Relaxed structures: Pnma GeSe(100) on Fd-3m Si(111)

3 cells of GeSe(100) on 4 of Si(111), with [010] along [10-1]; the film is strained by +1.5% and −3.0% in the plane and +0.7% along its normal. The learned potential PET-MAD placed the film on the substrate, for up to three pairs of terminations. DFT then relaxed up to 6 Å on each side of the interface, with the rest of the substrate held and the rest of the film rigid, and the same atoms of each slab alone.

The interface (30 Ge, 4 H, 30 Se and 64 Si atoms), relaxed in r2SCAN+rVV10:
128
Lattice="3.8403 0 0 0 13.3032 0 0 0 67.2" pbc="T T F"
H 0.012 0.006 7.585
H 1.932 3.332 7.585
H 0.012 6.657 7.585
H 1.932 9.983 7.585
Si 0.009 0.004 9.079
Si 1.929 3.33 9.079
Si 0.009 6.655 9.079
Si 1.929 9.981 9.079
Si 1.928 1.111 9.835
Si 0.008 4.437 9.835
Si 1.928 7.763 9.835
Si 0.008 11.088 9.835
Si 1.929 1.112 12.184
Si 0.009 4.438 12.184
Si 1.929 7.764 12.184
Si 0.009 11.09 12.184
Si 0.01 2.22 12.963
Si 1.93 5.546 12.963
Si 0.01 8.872 12.963
Si 1.93 12.198 12.963
Si 0 2.217 15.31
Si 1.92 5.543 15.31
Si 0 8.869 15.31
Si 1.92 12.195 15.31
Si 0 0 16.094
Si 1.92 3.326 16.094
Si 0 6.652 16.094
Si 1.92 9.977 16.094
Si 0 0 18.446
Si 1.92 3.326 18.446
Si 0 6.652 18.446
Si 1.92 9.977 18.446
Si 1.92 1.109 19.23
Si 0 4.434 19.23
Si 1.92 7.76 19.23
Si 0 11.086 19.23
Si 1.92 1.109 21.581
Si 0 4.434 21.581
Si 1.92 7.76 21.581
Si 0 11.086 21.581
Si 0 2.217 22.365
Si 1.92 5.543 22.365
Si 0 8.869 22.365
Si 1.92 12.195 22.365
Si 0 2.217 24.717
Si 1.92 5.543 24.717
Si 0 8.869 24.717
Si 1.92 12.195 24.717
Si 0 0 25.501
Si 1.92 3.326 25.501
Si 0 6.652 25.501
Si 1.92 9.977 25.501
Si 1.926 3.343 27.847
Si 3.824 13.277 27.845
Si 3.83 6.644 27.865
Si 1.913 9.975 27.872
Si 1.901 1.117 28.556
Si 1.907 7.756 28.648
Si 0.01 4.417 28.674
Si 3.832 11.082 28.695
Si 1.877 1.097 30.889
Si 3.837 4.444 31.05
Si 1.906 7.76 30.988
Si 3.821 11.048 31.081
Si 3.795 2.166 31.707
Si 1.927 5.571 31.831
Si 3.822 8.812 31.844
Si 1.899 12.245 31.773
Ge 3.053 5.649 34.048
Se 1.798 12.843 34.04
Ge 3.373 1.504 34.076
Ge 3.781 9.368 34.293
Se 1.76 3.492 34.594
Se 1.869 7.793 34.965
Se 3.786 1.246 36.519
Ge 1.86 2.97 37.053
Se 3.767 5.657 37.314
Se 3.764 10.279 37.382
Ge 1.854 7.288 37.62
Ge 1.843 11.694 38.113
Ge 3.761 4.286 40.274
Ge 3.761 8.72 40.274
Ge 3.761 13.155 40.274
Se 1.838 1.533 40.523
Se 1.838 5.967 40.523
Se 1.838 10.402 40.523
Se 3.759 3.751 42.786
Se 3.759 8.186 42.786
Se 3.759 12.62 42.786
Ge 1.837 2.067 43.034
Ge 1.837 6.501 43.034
Ge 1.837 10.935 43.034
Ge 3.754 1.043 45.766
Ge 3.754 5.477 45.766
Ge 3.754 9.912 45.766
Se 1.838 3.796 46.019
Se 1.838 8.231 46.019
Se 1.838 12.665 46.019
Se 3.758 1.579 48.274
Se 3.758 6.013 48.274
Se 3.758 10.447 48.274
Ge 1.839 3.263 48.525
Ge 1.839 7.698 48.525
Ge 1.839 12.132 48.525
Ge 3.761 4.286 51.259
Ge 3.761 8.72 51.259
Ge 3.761 13.155 51.259
Se 1.838 1.533 51.508
Se 1.838 5.967 51.508
Se 1.838 10.402 51.508
Se 3.759 3.751 53.77
Se 3.759 8.186 53.77
Se 3.759 12.62 53.77
Ge 1.837 2.067 54.018
Ge 1.837 6.501 54.018
Ge 1.837 10.935 54.018
Ge 3.717 1.042 56.888
Ge 3.717 5.477 56.888
Ge 3.717 9.911 56.888
Se 1.802 3.769 57.068
Se 1.802 8.203 57.068
Se 1.802 12.638 57.068
Se 3.725 1.565 59.368
Se 3.725 5.999 59.368
Se 3.725 10.434 59.368
Ge 1.804 3.272 59.548
Ge 1.804 7.706 59.548
Ge 1.804 12.141 59.548

The strained slab of Pnma GeSe(100) alone (30 Ge and 30 Se atoms), relaxed in r2SCAN+rVV10:
60
Lattice="3.8403 0 0 0 13.3032 0 0 0 38.4" pbc="T T F"
Ge 3.65 1.181 6.834
Ge 3.651 5.617 6.833
Ge 3.65 10.05 6.832
Se 1.731 3.906 7.001
Se 1.73 8.338 7.001
Se 1.73 12.772 7
Se 3.654 1.683 9.309
Se 3.654 6.116 9.309
Se 3.655 10.551 9.306
Ge 1.732 3.395 9.494
Ge 1.733 7.828 9.495
Ge 1.733 12.262 9.493
Ge 3.742 4.402 12.335
Ge 3.742 8.836 12.335
Ge 3.742 13.271 12.335
Se 1.819 1.649 12.583
Se 1.819 6.083 12.583
Se 1.819 10.518 12.583
Se 3.74 3.867 14.846
Se 3.74 8.302 14.846
Se 3.74 12.736 14.846
Ge 1.819 2.183 15.094
Ge 1.819 6.617 15.094
Ge 1.819 11.052 15.094
Ge 3.735 1.159 17.827
Ge 3.735 5.593 17.827
Ge 3.735 10.028 17.827
Se 1.819 3.912 18.079
Se 1.819 8.347 18.079
Se 1.819 12.781 18.079
Se 3.739 1.695 20.334
Se 3.739 6.129 20.334
Se 3.739 10.563 20.334
Ge 1.82 3.379 20.586
Ge 1.82 7.814 20.586
Ge 1.82 12.248 20.586
Ge 3.742 4.402 23.319
Ge 3.742 8.836 23.319
Ge 3.742 13.271 23.319
Se 1.819 1.649 23.568
Se 1.819 6.083 23.568
Se 1.819 10.518 23.568
Se 3.74 3.867 25.831
Se 3.74 8.302 25.831
Se 3.74 12.736 25.831
Ge 1.819 2.183 26.078
Ge 1.819 6.617 26.078
Ge 1.819 11.052 26.078
Ge 3.699 1.158 28.948
Ge 3.699 5.593 28.948
Ge 3.699 10.027 28.948
Se 1.784 3.885 29.128
Se 1.784 8.319 29.128
Se 1.784 12.754 29.128
Se 3.706 1.681 31.428
Se 3.706 6.115 31.428
Se 3.706 10.55 31.428
Ge 1.785 3.388 31.608
Ge 1.785 7.822 31.608
Ge 1.785 12.257 31.608
